Relaxed point defects in Na2BiSbO6 (R3)

Each is one defect in a periodic cell, named by the atoms that it adds and removes. Nearby atoms may have rearranged, and its site needn't be the most stable one. Unless it was free, the lattice is the bulk crystal's, which may come from another functional.

Sb in place of one O atom (Bi6Na12O35Sb7, charge +6, atomic moments summing to 0.8 μB), loosely relaxed in r2SCAN:
60
Lattice="-2.7273 -7.8729 5.2909 -8.1818 1.5746 5.2909 -8.1818 -1.5746 -5.2909" pbc="T T T"
Bi -8.093 -1.583 -2.524
O -8.772 -3.23 -1.495
O -9.369 -6.217 -1.401
O -11.996 -1.253 -1.399
O -6.353 -1.166 -1.331
Na -5.43 -3.204 -0.389
Na -10.894 -3.115 -0.425
Na -11.088 -5.981 0.418
Na -2.867 -1.721 0.43
Na -13.412 -1.616 0.452
Na -8.148 -1.599 0.624
O -12.299 -9.132 1.036
O -15.583 -1.307 1.008
O -7.065 0.319 1.29
O -12.442 -3.277 1.506
O -7.026 -3.306 1.516
O -10.218 -1.754 1.496
O -4.75 -1.788 1.536
O -7.681 -6.497 1.566
O -12.969 -6.433 1.624
O -10.026 -4.461 1.57
O -4.623 -4.516 1.561
O -15.485 -4.395 1.564
O -12.862 0.333 1.669
Bi -10.941 -0.077 2.424
Bi -13.625 -4.622 2.538
Bi -2.792 -4.646 2.467
Bi -5.373 -0.079 2.497
Bi -8.211 -4.678 2.554
Sb -10.907 -3.154 2.829
Sb -5.504 -3.162 2.811
Sb -13.772 -7.69 2.931
Sb -16.437 -3.353 2.95
Sb -7.887 -7.758 3.075
O -8.987 0.163 3.624
O -3.403 -6.619 3.739
O -12.108 -8.151 3.824
O -11.503 -1.531 3.83
O -6.091 -1.527 3.824
O -6.163 -8.073 3.874
O -14.352 -6.146 3.897
O -12.022 -4.393 3.887
O -6.558 -4.408 3.894
O -9.275 -3.412 3.879
O -3.82 -3.43 3.855
O -14.731 -3.322 3.856
O -8.704 -6.258 3.974
Na -10.922 -6.247 4.488
Na -5.502 -6.092 4.934
Na -8.084 -1.859 4.898
Na -16.266 -6.256 4.954
Sb -8.308 1.344 5.001
Na -13.705 -4.7 5.723
Na -8.144 -4.723 5.739
O -12.534 -6.571 6.571
O -10.294 -4.697 6.601
O -6.956 -6.478 6.821
O -9.715 -1.627 6.897
Sb -10.875 -6.276 7.518
O -9.436 -6.411 9.052

Sb in place of one Na atom (Bi6Na11O36Sb7, charge +4), loosely relaxed in r2SCAN:
60
Lattice="-2.7273 -7.8729 5.2909 -8.1818 1.5746 5.2909 -8.1818 -1.5746 -5.2909" pbc="T T T"
O -10.028 -1.283 -3.833
Bi -8.192 -1.474 -2.88
O -9.251 -5.993 -1.657
O -8.78 -3.132 -1.687
O -6.513 -1.356 -1.562
O -11.957 -1.297 -1.449
Na -5.531 -3.195 -0.476
Na -10.837 -3.09 -0.473
Na -10.885 -6.228 0.41
Na -13.507 -1.478 0.447
Na -8.159 -1.515 0.42
Na -2.92 -1.499 0.495
O -15.742 -1.792 1.165
O -9.726 -7.936 1.454
O -12.922 -6.438 1.451
O -7.447 -6.447 1.502
O -4.609 -4.422 1.494
O -7.04 -3.252 1.546
O -12.415 -3.234 1.49
O -12.716 0.307 1.5
O -10.195 -1.69 1.575
O -7.265 0.299 1.57
O -9.948 -4.401 1.686
O -4.844 -1.672 1.699
Bi -13.532 -4.717 2.432
Bi -8.095 -4.765 2.515
Bi -2.793 -4.755 2.451
Sb -16.362 -3.129 2.64
Bi -10.967 -0.02 2.557
Bi -5.442 0.105 2.555
Sb -8.166 -7.864 2.761
Sb -13.63 -7.845 2.755
Sb -5.489 -3.157 2.822
Sb -10.892 -3.085 2.835
O -14.693 -3.386 3.604
O -14.27 -6.232 3.733
O -11.968 -8.098 3.783
O -8.783 -6.284 3.829
O -3.329 -6.306 3.849
O -11.908 -4.434 3.835
O -3.772 -3.351 3.788
O -6.514 -8.136 3.868
O -6.494 -4.469 3.881
O -9.071 -3.077 3.946
O -11.546 -1.559 3.897
O -6.41 -1.584 3.946
O -9.026 -0.02 3.946
Na -10.896 -6.315 4.831
Na -5.433 -6.293 4.845
Na -16.34 -6.207 4.829
Sb -8.177 -1.561 4.941
Na -13.571 -4.802 5.716
Na -8.187 -4.846 5.723
O -7.322 -2.764 6.468
O -9.664 -1.703 6.474
O -7.01 -6.415 6.789
O -10.242 -4.886 6.795
O -12.476 -6.454 7.014
Sb -10.856 -6.288 8.137
O -9.209 -6.503 9.192

Sb in place of one Na atom (Bi6Na11O36Sb7, charge +3, atomic moments summing to 0.8 μB), loosely relaxed in r2SCAN:
60
Lattice="-2.7273 -7.8729 5.2909 -8.1818 1.5746 5.2909 -8.1818 -1.5746 -5.2909" pbc="T T T"
O -10.034 -1.295 -3.827
Bi -8.179 -1.487 -2.892
O -8.783 -3.139 -1.68
O -9.225 -5.999 -1.648
O -11.956 -1.305 -1.453
O -6.505 -1.347 -1.548
Na -5.531 -3.182 -0.45
Na -10.837 -3.105 -0.465
Na -10.867 -6.225 0.387
Na -13.504 -1.489 0.441
Na -8.168 -1.522 0.405
Na -2.914 -1.506 0.49
O -15.475 -4.328 1.179
O -15.745 -1.774 1.175
O -9.72 -7.917 1.463
O -12.895 -6.455 1.46
O -7.434 -6.445 1.519
O -4.654 -4.428 1.5
O -12.411 -3.225 1.488
O -12.727 0.302 1.509
O -7.065 -3.228 1.564
O -10.192 -1.69 1.573
O -7.278 0.278 1.566
O -9.962 -4.404 1.679
O -4.846 -1.68 1.686
Bi -13.538 -4.722 2.42
Bi -2.795 -4.748 2.437
Bi -8.108 -4.759 2.52
Bi -5.445 0.104 2.545
Sb -16.352 -3.133 2.644
Bi -10.964 -0.014 2.555
Sb -13.619 -7.852 2.758
Sb -8.167 -7.859 2.77
Sb -5.495 -3.158 2.825
Sb -10.899 -3.083 2.832
O -14.681 -3.374 3.612
O -14.258 -6.249 3.744
O -11.959 -8.111 3.785
O -8.791 -6.283 3.835
O -3.332 -6.318 3.843
O -11.905 -4.435 3.832
O -3.802 -3.34 3.808
O -6.507 -8.125 3.869
O -6.512 -4.46 3.888
O -9.078 -3.074 3.936
O -11.55 -1.554 3.892
O -6.413 -1.577 3.944
O -9.031 -0.014 3.937
Na -10.906 -6.318 4.84
Na -16.335 -6.218 4.836
Na -5.429 -6.277 4.857
Sb -8.177 -1.556 4.932
Na -13.576 -4.794 5.698
Na -8.189 -4.832 5.726
O -9.647 -1.719 6.461
O -7.01 -6.4 6.795
O -10.235 -4.907 6.785
O -12.474 -6.453 6.991
Sb -10.854 -6.286 8.122
O -9.208 -6.506 9.182

Bi in place of one Na atom (Bi14Na25O78Sb13, charge +2), relaxed in r2SCAN:
130
Lattice="-2.7273 11.0221 5.2909 10.909 -3.1492 5.2909 8.1818 7.8729 -5.2909" pbc="T T T"
Bi 8.177 7.874 -2.774
O 7.143 3.407 -1.455
O 4.392 4.486 -1.455
O 9.853 4.479 -1.46
O 7.559 6.29 -1.461
O 13.005 6.287 -1.454
O 4.399 8.121 -1.459
O 9.858 8.129 -1.46
O 7.115 9.201 -1.46
O 12.564 9.21 -1.454
O 4.827 11.003 -1.455
O 10.28 11.022 -1.459
O 7.138 12.845 -1.455
Na 5.455 6.303 -0.455
Na 10.901 6.301 -0.456
Na 8.177 11.016 -0.455
Na 2.732 1.578 -0.426
Na 16.35 6.304 -0.427
Na 5.445 15.737 -0.428
Na 5.452 3.147 0.432
Na 10.927 3.142 0.404
Na 2.706 7.859 0.405
Na 8.18 7.874 0.389
Na 13.631 7.873 0.434
Na 5.449 12.597 0.432
Na 10.899 12.616 0.404
O 3.611 0.275 1.517
O 6.606 1.439 1.505
O 12.07 1.448 1.489
O 1.14 1.458 1.512
O 3.415 3.008 1.52
O 8.888 2.977 1.501
O 14.317 3.008 1.504
O 0.895 4.989 1.504
O 6.355 5.003 1.542
O 11.79 4.981 1.51
O 17.251 4.986 1.512
O 3.868 6.192 1.512
O 9.309 6.196 1.535
O 14.772 6.18 1.519
O 0.667 7.716 1.489
O 6.164 7.732 1.538
O 11.572 7.73 1.543
O 17.039 7.718 1.516
O 3.586 9.704 1.505
O 9.064 9.692 1.537
O 14.534 9.726 1.506
O 6.604 10.886 1.543
O 12.061 10.934 1.504
O 3.395 12.45 1.507
O 8.875 12.449 1.51
O 6.346 14.431 1.519
O 11.796 14.455 1.49
O 3.88 15.625 1.516
O 9.321 15.623 1.504
O 6.139 17.176 1.511
Bi 5.432 0.008 2.532
Bi 10.912 0.032 2.507
Bi 2.716 4.719 2.515
Bi 8.198 4.685 2.483
Bi 13.64 4.72 2.514
Bi 0.02 9.427 2.507
Bi 5.41 9.449 2.487
Bi 16.361 9.428 2.531
Bi 10.927 9.483 2.487
Bi 2.739 14.182 2.531
Bi 8.177 14.181 2.514
Bi 13.602 14.16 2.506
Sb 2.714 1.579 2.781
Sb 8.171 1.555 2.77
Sb 13.648 1.579 2.772
Sb -0.008 6.283 2.771
Sb 5.422 6.303 2.765
Sb 10.915 6.27 2.764
Sb 16.36 6.288 2.78
Sb 2.711 11.037 2.772
Sb 8.198 11.047 2.765
Sb 13.652 11.025 2.77
Sb 5.458 15.753 2.78
Sb 10.893 15.756 2.772
O 10.284 -1.568 3.801
O 7.133 0.246 3.826
O 12.595 0.233 3.798
O 9.843 1.34 3.814
O 7.545 3.147 3.803
O 12.996 3.138 3.812
O 4.416 4.987 3.827
O 9.825 5.007 3.849
O 1.669 6.07 3.811
O 7.131 6.084 3.841
O 12.558 6.058 3.825
O -0.649 7.868 3.797
O 10.246 7.857 3.841
O 1.687 9.698 3.815
O 7.158 9.674 3.841
O 12.586 9.687 3.805
O -1.051 10.771 3.8
O 4.403 10.783 3.806
O 15.305 10.781 3.825
O 2.096 12.59 3.826
O 7.559 12.575 3.826
O 13.005 12.581 3.814
O 9.87 14.412 3.812
O 15.3 14.418 3.801
O 12.587 15.518 3.797
O 4.877 7.878 3.853
O 9.835 10.733 3.851
Na 5.437 3.145 4.84
Na 10.91 3.144 4.845
Na 2.718 7.873 4.845
Na 13.644 7.862 4.84
Na 5.455 12.612 4.839
Na 10.909 12.601 4.845
Bi 8.175 7.872 4.865
Na 10.898 0.004 5.723
Na 8.182 4.58 5.727
Na -0.001 9.45 5.722
Na 5.324 9.519 5.738
Na 11.025 9.518 5.735
Na 13.631 14.164 5.722
O 9.333 2.99 6.8
O 6.146 4.594 6.791
O 9.048 6.583 6.759
O 6.626 7.765 6.76
O 12.035 7.751 6.791
O 3.371 9.314 6.801
O 8.859 9.271 6.759
O 6.356 11.272 6.791
O 11.828 11.313 6.801
Sb 8.178 7.873 8.118

One Na vacancy (Bi13Na25O78Sb13, charge -1), loosely relaxed in r2SCAN:
129
Lattice="-2.7273 11.0221 5.2909 10.909 -3.1492 5.2909 8.1818 7.8729 -5.2909" pbc="T T T"
Bi 8.18 7.875 -2.69
O 4.415 4.502 -1.473
O 9.842 4.487 -1.486
O 7.514 6.243 -1.51
O 12.981 6.3 -1.473
O 4.416 8.128 -1.486
O 9.926 8.113 -1.51
O 7.1 9.268 -1.51
O 10.282 11.007 -1.486
O 7.141 12.82 -1.473
Na 2.72 1.572 -0.451
Na 16.366 6.302 -0.453
Na 5.446 15.751 -0.451
Na 5.552 6.371 -0.397
Na 10.794 6.351 -0.393
Na 8.194 10.902 -0.398
Na 5.462 3.158 0.416
Na 10.905 3.165 0.424
Na 2.738 7.869 0.424
Na 13.623 7.877 0.416
Na 5.455 12.586 0.416
Na 10.896 12.589 0.423
O 3.646 0.281 1.469
O 1.133 1.44 1.507
O 6.608 1.454 1.501
O 12.059 1.464 1.516
O 3.408 3.017 1.485
O 8.863 3.01 1.511
O 14.326 3.001 1.51
O 0.885 4.988 1.509
O 6.326 4.973 1.543
O 11.81 4.981 1.524
O 17.275 4.99 1.507
O 3.86 6.176 1.522
O 9.359 6.15 1.522
O 14.773 6.17 1.485
O 0.687 7.721 1.517
O 6.096 7.716 1.52
O 11.62 7.718 1.543
O 17.021 7.745 1.47
O 3.623 9.715 1.511
O 14.525 9.723 1.501
O 9.084 9.757 1.52
O 6.594 10.931 1.542
O 12.051 10.898 1.509
O 3.406 12.446 1.502
O 8.868 12.464 1.521
O 6.357 14.435 1.486
O 11.791 14.438 1.517
O 3.869 15.597 1.47
O 9.326 15.633 1.51
O 6.129 17.193 1.508
Bi 5.455 0.005 2.511
Bi 10.913 0.007 2.515
Bi 2.72 4.724 2.518
Bi 8.183 4.749 2.513
Bi 13.637 4.721 2.519
Bi -0.003 9.441 2.516
Bi 5.47 9.435 2.512
Bi 10.886 9.439 2.512
Bi 16.356 9.45 2.511
Bi 2.727 14.168 2.511
Bi 8.18 14.176 2.518
Bi 13.625 14.175 2.516
Sb 2.73 1.577 2.734
Sb 16.358 6.303 2.735
Sb 5.451 15.742 2.735
Sb 8.182 1.585 2.77
Sb 13.646 1.581 2.78
Sb -0.004 6.287 2.78
Sb 5.445 6.308 2.792
Sb 10.905 6.289 2.793
Sb 2.73 11.017 2.77
Sb 8.19 11.025 2.791
Sb 13.624 11.021 2.769
Sb 10.897 15.755 2.781
O 10.282 -1.581 3.816
O 7.14 0.254 3.817
O 12.599 0.251 3.824
O 9.852 1.339 3.821
O 4.404 1.356 3.793
O 7.554 3.147 3.817
O 13.011 3.137 3.829
O 4.398 4.978 3.836
O 12.58 6.048 3.837
O 1.661 6.059 3.828
O 7.115 6.059 3.839
O -0.635 7.857 3.823
O 10.286 7.86 3.84
O 15.711 7.863 3.793
O 1.682 9.693 3.822
O 7.139 9.704 3.838
O 12.587 9.696 3.818
O -1.062 10.781 3.816
O 4.397 10.781 3.817
O 9.856 10.785 3.849
O 15.298 10.785 3.816
O 2.098 12.584 3.817
O 7.561 12.596 3.836
O 13.003 12.59 3.821
O 4.422 14.403 3.794
O 9.866 14.426 3.828
O 15.316 14.424 3.816
O 12.572 15.515 3.823
O 9.863 4.967 3.852
O 4.819 7.871 3.85
Na 5.452 3.157 4.844
Na 8.18 7.874 4.834
Na 13.628 7.871 4.848
Na 5.459 12.595 4.846
Na 10.911 3.149 4.853
Na 2.721 7.871 4.854
Na 10.906 12.601 4.853
Na 10.904 -0.013 5.722
Na 8.175 4.723 5.708
Na 10.91 9.447 5.707
Na -0.016 9.455 5.722
Na 5.453 9.452 5.707
Na 13.646 14.181 5.721
O 9.323 3.037 6.808
O 6.134 4.584 6.802
O 9.072 6.563 6.8
O 12.05 7.749 6.803
O 6.596 7.756 6.8
O 3.418 9.301 6.808
O 8.868 9.304 6.8
O 6.352 11.29 6.802
O 11.796 11.284 6.808
Sb 8.178 7.874 8.059
